Relaxed point defects in Mg2Cd2TeSe3 (C2)

Each is one defect in a periodic cell, named by the atoms that it adds and removes. Nearby atoms may have rearranged, and its site needn't be the most stable one. Unless it was free, the lattice is the bulk crystal's, which may come from another functional.

One interstitial C atom (CCd16Mg16Se24Te8, net moment 2 μB), relaxed in r2SCAN+rVV10 with the lattice free:
65
Lattice="-5.5444 0.0061 11.0667 19.2625 0.0129 -11.1175 13.8781 12.2231 -27.6515" pbc="T T T"
Mg 29.641 12.198 -35.479
Cd 25.579 12.116 -33.973
Te 30.352 10.703 -33.271
Se 26.22 10.625 -31.842
Mg 26.882 12.217 -29.931
Cd 22.874 12.073 -28.462
Te 27.606 10.686 -27.749
Cd 25.482 9.025 -27.029
Cd 18.661 12.014 -27.018
Se 23.446 10.6 -26.312
Mg 21.446 9.166 -25.542
Se 26.181 7.512 -24.972
Se 19.366 10.541 -24.936
Mg 17.24 9.257 -24.31
Se 22.113 7.576 -23.629
Se 15.236 10.679 -23.584
Te 17.997 7.658 -22.19
Cd 22.709 9.016 -21.453
Cd 15.87 12.129 -21.446
Mg 18.69 9.184 -19.995
Mg 11.782 12.162 -19.919
Se 16.594 10.555 -19.432
Mg 21.397 6.13 -18.851
Mg 14.502 9.17 -18.871
Se 19.363 7.562 -18.112
Se 12.482 10.54 -18.066
Cd 17.333 5.958 -17.41
Cd 10.438 8.96 -17.38
Te 15.191 7.617 -16.671
Te 21.894 4.596 -16.598
Cd 19.802 2.884 -15.925
Cd 13.087 6.176 -15.583
Se 17.83 4.519 -15.224
Se 10.953 7.663 -15.096
Mg 9.008 6.117 -14.391
Se 20.634 1.354 -13.93
Se 13.806 4.419 -13.773
Mg 18.547 6.136 -13.35
Se 9.698 4.501 -12.52
Cd 7.675 9.069 -11.859
Cd 14.583 5.984 -11.778
Te 19.276 4.573 -11.203
Cd 17.176 2.911 -10.458
Cd 10.335 5.995 -10.393
Se 15.2 4.503 -9.666
Se 8.33 7.616 -9.738
Mg 13.217 3.036 -8.956
Mg 6.435 6.046 -8.995
Se 17.865 1.35 -8.41
Se 11.187 4.454 -8.419
Se 4.263 7.418 -8.366
Mg 9.055 3.102 -8.034
C 7.513 4.527 -7.816
Se 13.78 1.424 -7.034
Se 6.321 4.715 -6.431
Cd 4.542 2.666 -6.143
Te 9.581 1.621 -5.684
Se 5.458 1.377 -4.038
Mg 10.308 3.06 -3.427
Mg 6.139 3.067 -2.208
Se 11.009 1.447 -1.534
Cd 2.125 2.888 -0.796
Te 6.883 1.504 -0.052
Se 2.755 1.371 1.296
Mg 0.737 0.012 2.125
